Relaxed surfaces of Y2Ge2SnPb (Pmmn)

Miller indices refer to the conventional cell with roughly a = 4.2 Å, b = 4.0 Å, c = 17.7 Å. A slab's termination, or an adsorbate's site, needn't be the most stable one. Unless it was free, the lattice is the bulk crystal's, which may come from another functional.

A (001) slab with O added as an adsorbate (8 Ge, 1 O, 4 Pb, 4 Sn and 8 Y atoms), relaxed in r2SCAN with the first 20 atoms held:
25
Lattice="4.0479 4.1643 0 -4.0479 4.1643 0 0 0 30.9807" pbc="T T F"
Pb -2.024 4.164 6.652
Pb 2.024 4.164 6.652
Sn 0 2.082 7.979
Sn 0 6.247 7.979
Y -2.024 4.164 9.989
Y 2.024 4.164 9.989
Ge 0 2.082 10.719
Ge 0 6.247 10.719
Ge -2.024 2.082 12.523
Ge 2.024 2.082 12.523
Y 0 0 13.014
Y 0 4.164 13.014
Y -2.024 2.082 15.467
Y 2.024 2.082 15.467
Ge 0 0 15.958
Ge 0 4.164 15.958
Ge -2.024 4.164 17.762
Ge 2.024 4.164 17.762
Y 0 2.082 18.491
Y 0 6.247 18.491
Sn 1.781 3.753 20.55
O -0.212 6.927 20.53
Sn -2.465 4.244 20.626
Pb -0.907 1.968 21.932
Pb -0.07 5.66 22.438

A (001) slab (8 Ge, 4 Pb, 4 Sn and 8 Y atoms), relaxed in r2SCAN with the first 20 atoms held:
24
Lattice="4.0479 4.1643 0 -4.0479 4.1643 0 0 0 30.9807" pbc="T T F"
Pb -2.024 4.164 6.652
Pb 2.024 4.164 6.652
Sn 0 2.082 7.979
Sn 0 6.247 7.979
Y -2.024 4.164 9.989
Y 2.024 4.164 9.989
Ge 0 2.082 10.719
Ge 0 6.247 10.719
Ge -2.024 2.082 12.523
Ge 2.024 2.082 12.523
Y 0 0 13.014
Y 0 4.164 13.014
Y -2.024 2.082 15.467
Y 2.024 2.082 15.467
Ge 0 0 15.958
Ge 0 4.164 15.958
Ge -2.024 4.164 17.762
Ge 2.024 4.164 17.762
Y 0 2.082 18.491
Y 0 6.247 18.491
Sn -2.474 4.166 20.51
Sn 1.574 4.165 20.509
Pb -0.65 2.084 21.848
Pb -0.65 6.249 21.848
